Relaxed structures from a DFT study of MoH2Cp2 adsorbed on Mo(110)

They can include metastable forms and reference structures, such as a clean host or a free molecule. Learned potentials proposed many of the starting structures, and made any amorphous part.

A slab (C10H12Mo101), relaxed in rev-vdW-DF2 with the first 50 atoms held:
123
Lattice="13.6343 0 0 -4.5448 12.8545 0 0 0 25" pbc="T T F"
Mo 0 0 6
Mo 2.727 0 6
Mo 5.454 0 6
Mo 8.181 0 6
Mo 10.907 0 6
Mo -0.909 2.571 6
Mo 1.818 2.571 6
Mo 4.545 2.571 6
Mo 7.272 2.571 6
Mo 9.998 2.571 6
Mo -1.818 5.142 6
Mo 0.909 5.142 6
Mo 3.636 5.142 6
Mo 6.363 5.142 6
Mo 9.089 5.142 6
Mo -2.727 7.713 6
Mo 0 7.713 6
Mo 2.727 7.713 6
Mo 5.454 7.713 6
Mo 8.181 7.713 6
Mo -3.636 10.284 6
Mo -0.909 10.284 6
Mo 1.818 10.284 6
Mo 4.545 10.284 6
Mo 7.272 10.284 6
Mo 0.909 1.286 8.226
Mo 3.636 1.286 8.226
Mo 6.363 1.286 8.226
Mo 9.089 1.286 8.226
Mo 11.816 1.286 8.226
Mo 0 3.856 8.226
Mo 2.727 3.856 8.226
Mo 5.454 3.856 8.226
Mo 8.181 3.856 8.226
Mo 10.907 3.856 8.226
Mo -0.909 6.427 8.226
Mo 1.818 6.427 8.226
Mo 4.545 6.427 8.226
Mo 7.272 6.427 8.226
Mo 9.999 6.427 8.226
Mo -1.818 8.998 8.226
Mo 0.909 8.998 8.226
Mo 3.636 8.998 8.226
Mo 6.363 8.998 8.226
Mo 9.089 8.998 8.226
Mo -2.727 11.569 8.226
Mo 0 11.569 8.226
Mo 2.727 11.569 8.226
Mo 5.454 11.569 8.226
Mo 8.181 11.569 8.226
Mo 10.899 0.002 10.441
Mo 4.558 2.583 10.428
Mo -1.815 5.142 10.447
Mo 0.903 5.151 10.437
Mo 9.994 10.266 10.428
Mo 2.713 0.013 10.477
Mo 5.439 0.009 10.48
Mo -0.892 2.557 10.459
Mo 1.83 2.571 10.471
Mo 7.272 2.568 10.457
Mo 10.001 2.564 10.451
Mo 3.638 5.141 10.465
Mo 6.369 5.144 10.456
Mo 9.09 5.14 10.455
Mo -2.724 7.711 10.454
Mo 0.002 7.715 10.452
Mo 2.73 7.71 10.454
Mo 5.454 7.713 10.463
Mo 8.182 7.707 10.458
Mo -0.92 10.294 10.476
Mo 1.816 10.286 10.452
Mo 4.549 10.283 10.455
Mo 7.272 10.282 10.464
Mo -4.537 12.842 10.475
Mo 3.635 12.852 10.455
Mo 6.377 1.293 12.589
Mo 9.093 1.284 12.594
Mo 11.822 1.287 12.626
Mo -0.011 3.872 12.598
Mo 2.775 3.873 12.566
Mo 5.471 3.856 12.586
Mo 8.184 3.857 12.602
Mo 10.894 3.864 12.575
Mo -0.909 6.428 12.594
Mo 1.82 6.443 12.587
Mo 4.553 6.441 12.6
Mo 7.272 6.424 12.607
Mo 9.999 6.416 12.602
Mo -1.817 8.971 12.586
Mo 0.915 8.979 12.586
Mo 3.636 8.999 12.606
Mo 6.351 8.984 12.6
Mo 9.091 8.973 12.579
Mo 0.049 11.526 12.624
Mo 8.175 11.524 12.567
Mo 2.743 11.569 12.586
Mo 5.446 11.565 12.592
Mo 3.666 1.375 12.671
Mo -2.797 11.498 12.675
Mo 0.888 1.296 12.767
H -1.341 12.579 13.512
C 0.424 2.598 14.506
C -0.46 1.396 14.577
H -0.133 3.595 14.634
H -3.145 11.549 14.598
H 12.059 1.643 14.663
H 0.48 11.115 14.855
Mo 2.396 0.078 15.129
C 1.502 2.362 15.5
C -0.191 11.653 15.548
C 0.072 0.566 15.691
H 5.34 0.812 15.731
H 2.224 3.133 15.773
C 4.562 0.125 16.05
H -1.651 10.051 16.105
H 8.607 12.588 16.125
C -1.26 11.052 16.272
C 1.046 1.335 16.387
C 3.621 0.324 17.094
C -1.717 11.989 17.228
H 1.292 1.241 17.44
H 3.535 1.225 17.696
H -2.522 11.826 17.941

A slab (C10H12Mo101), relaxed in rev-vdW-DF2 with the first 50 atoms held:
123
Lattice="13.6343 0 0 -4.5448 12.8545 0 0 0 25" pbc="T T F"
Mo 0 0 6
Mo 2.727 0 6
Mo 5.454 0 6
Mo 8.181 0 6
Mo 10.907 0 6
Mo -0.909 2.571 6
Mo 1.818 2.571 6
Mo 4.545 2.571 6
Mo 7.272 2.571 6
Mo 9.998 2.571 6
Mo -1.818 5.142 6
Mo 0.909 5.142 6
Mo 3.636 5.142 6
Mo 6.363 5.142 6
Mo 9.089 5.142 6
Mo -2.727 7.713 6
Mo 0 7.713 6
Mo 2.727 7.713 6
Mo 5.454 7.713 6
Mo 8.181 7.713 6
Mo -3.636 10.284 6
Mo -0.909 10.284 6
Mo 1.818 10.284 6
Mo 4.545 10.284 6
Mo 7.272 10.284 6
Mo 0.909 1.286 8.226
Mo 3.636 1.286 8.226
Mo 6.363 1.286 8.226
Mo 9.089 1.286 8.226
Mo 11.816 1.286 8.226
Mo 0 3.856 8.226
Mo 2.727 3.856 8.226
Mo 5.454 3.856 8.226
Mo 8.181 3.856 8.226
Mo 10.907 3.856 8.226
Mo -0.909 6.427 8.226
Mo 1.818 6.427 8.226
Mo 4.545 6.427 8.226
Mo 7.272 6.427 8.226
Mo 9.999 6.427 8.226
Mo -1.818 8.998 8.226
Mo 0.909 8.998 8.226
Mo 3.636 8.998 8.226
Mo 6.363 8.998 8.226
Mo 9.089 8.998 8.226
Mo -2.727 11.569 8.226
Mo 0 11.569 8.226
Mo 2.727 11.569 8.226
Mo 5.454 11.569 8.226
Mo 8.181 11.569 8.226
Mo 1.816 2.57 10.447
Mo 7.262 2.562 10.441
Mo 7.263 10.287 10.447
Mo 0.001 0.003 10.454
Mo 2.721 0.012 10.454
Mo 10.912 0.003 10.451
Mo -0.902 2.576 10.455
Mo 4.545 2.571 10.453
Mo 9.99 2.568 10.455
Mo 3.64 5.139 10.45
Mo 6.362 5.136 10.464
Mo -1.817 5.154 10.453
Mo 0.884 5.155 10.483
Mo 9.083 5.152 10.47
Mo -2.687 7.709 10.457
Mo 0.01 7.717 10.461
Mo 2.738 7.703 10.454
Mo 5.46 7.707 10.457
Mo 8.179 7.713 10.45
Mo -0.913 10.293 10.461
Mo 1.819 10.278 10.457
Mo 4.543 10.28 10.459
Mo 9.992 10.288 10.456
Mo 0.901 12.85 10.462
Mo 3.636 12.85 10.458
Mo 0.904 1.278 12.606
Mo 3.617 1.28 12.601
Mo 6.357 1.29 12.581
Mo 9.075 1.255 12.575
Mo 11.808 1.273 12.585
Mo 0.005 3.832 12.586
Mo 2.746 3.841 12.573
Mo 10.86 3.779 12.59
Mo 5.455 3.853 12.607
Mo 1.874 6.414 12.582
Mo 4.569 6.423 12.602
Mo 10.025 6.472 12.616
Mo 0.925 9.003 12.56
Mo 3.643 9.004 12.596
Mo 6.356 8.996 12.594
Mo 9.045 9.046 12.585
Mo -1.802 9.052 12.581
Mo -2.752 11.598 12.623
Mo 0.01 11.585 12.591
Mo 2.729 11.565 12.604
Mo 5.439 11.565 12.604
Mo 8.136 11.602 12.597
Mo 8.14 3.86 12.656
Mo 7.258 6.432 12.68
Mo -0.867 6.491 12.923
H -3.114 9.939 13.704
H 8.771 6.997 14.006
H 9.565 3.554 14.092
C 11.273 5.87 14.597
C -1.146 5.008 14.655
Mo 9.129 5.254 14.721
H -1.172 3.911 14.789
C -1.843 7.197 14.932
C -0.005 5.81 15.031
H -2.467 8.078 15.093
C -0.443 7.149 15.193
H 0.989 5.429 15.267
H 0.178 7.986 15.509
H 6.984 3.383 15.837
H 6.483 6.045 15.952
C 7.674 4.152 16.172
C 7.412 5.554 16.232
C 9 3.932 16.676
H 9.501 2.97 16.753
C 8.574 6.194 16.781
H 8.692 7.261 16.953
C 9.541 5.187 17.057
H 10.54 5.356 17.451

A slab (C10H12Mo101), relaxed in rev-vdW-DF2 with the first 50 atoms held:
123
Lattice="13.6343 0 0 -4.5448 12.8545 0 0 0 25" pbc="T T F"
Mo 0 0 6
Mo 2.727 0 6
Mo 5.454 0 6
Mo 8.181 0 6
Mo 10.907 0 6
Mo -0.909 2.571 6
Mo 1.818 2.571 6
Mo 4.545 2.571 6
Mo 7.272 2.571 6
Mo 9.998 2.571 6
Mo -1.818 5.142 6
Mo 0.909 5.142 6
Mo 3.636 5.142 6
Mo 6.363 5.142 6
Mo 9.089 5.142 6
Mo -2.727 7.713 6
Mo 0 7.713 6
Mo 2.727 7.713 6
Mo 5.454 7.713 6
Mo 8.181 7.713 6
Mo -3.636 10.284 6
Mo -0.909 10.284 6
Mo 1.818 10.284 6
Mo 4.545 10.284 6
Mo 7.272 10.284 6
Mo 0.909 1.286 8.226
Mo 3.636 1.286 8.226
Mo 6.363 1.286 8.226
Mo 9.089 1.286 8.226
Mo 11.816 1.286 8.226
Mo 0 3.856 8.226
Mo 2.727 3.856 8.226
Mo 5.454 3.856 8.226
Mo 8.181 3.856 8.226
Mo 10.907 3.856 8.226
Mo -0.909 6.427 8.226
Mo 1.818 6.427 8.226
Mo 4.545 6.427 8.226
Mo 7.272 6.427 8.226
Mo 9.999 6.427 8.226
Mo -1.818 8.998 8.226
Mo 0.909 8.998 8.226
Mo 3.636 8.998 8.226
Mo 6.363 8.998 8.226
Mo 9.089 8.998 8.226
Mo -2.727 11.569 8.226
Mo 0 11.569 8.226
Mo 2.727 11.569 8.226
Mo 5.454 11.569 8.226
Mo 8.181 11.569 8.226
Mo 13.625 0.006 10.448
Mo 7.256 2.551 10.431
Mo 0.908 5.14 10.448
Mo 9.078 5.119 10.442
Mo -2.704 7.729 10.4
Mo 2.731 7.705 10.447
Mo -0.891 10.31 10.433
Mo 6.365 12.852 10.449
Mo 2.721 0.007 10.462
Mo 5.451 -0.001 10.46
Mo 1.811 2.571 10.454
Mo 4.538 2.572 10.459
Mo 9.992 2.565 10.452
Mo 12.718 2.575 10.457
Mo 3.633 5.142 10.45
Mo 6.357 5.131 10.453
Mo 11.808 5.147 10.484
Mo -0.001 7.718 10.474
Mo 5.458 7.709 10.453
Mo 8.186 7.703 10.486
Mo -3.63 10.299 10.473
Mo 1.823 10.28 10.458
Mo 4.547 10.28 10.45
Mo 7.276 10.275 10.462
Mo 3.64 12.849 10.458
H 10.457 8.091 12.249
Mo 0.902 1.292 12.595
Mo 3.635 1.292 12.6
Mo 6.365 1.29 12.579
Mo 9.082 1.265 12.588
Mo 11.808 1.29 12.597
Mo 5.431 3.839 12.587
Mo 8.16 3.821 12.617
Mo -0.008 3.855 12.611
Mo 2.71 3.858 12.595
Mo -0.846 6.359 12.624
Mo 1.832 6.423 12.603
Mo 4.545 6.42 12.595
Mo 9.981 6.368 12.619
Mo 0.949 9.008 12.591
Mo 3.642 8.994 12.596
Mo 6.34 8.989 12.61
Mo -2.728 11.607 12.584
Mo 0.021 11.594 12.584
Mo 2.732 11.573 12.598
Mo 5.449 11.564 12.597
Mo 8.159 11.588 12.611
Mo 10.912 3.823 12.708
Mo 7.218 6.41 12.686
Mo -1.702 9.089 12.676
Mo 8.968 9.107 12.734
H 10.698 4.446 14.518
H 7.702 6.255 14.524
C -2.152 7.077 14.649
Mo 8.973 4.973 14.791
C 10.049 6.854 14.78
H -1.406 6.274 14.852
C 9.485 8.201 14.911
C -1.836 8.485 14.876
C -3.096 9.172 14.985
H 8.466 8.389 15.26
H -0.911 8.835 15.335
H -3.212 10.189 15.36
H 6.457 3.378 15.61
H 8.802 2.021 15.655
C 7.397 3.734 16.024
C 8.629 3.019 16.05
C 9.589 3.825 16.745
C 7.6 4.98 16.703
H 10.627 3.558 16.928
H 6.848 5.75 16.853
C 8.948 5.026 17.157
H 9.416 5.851 17.687
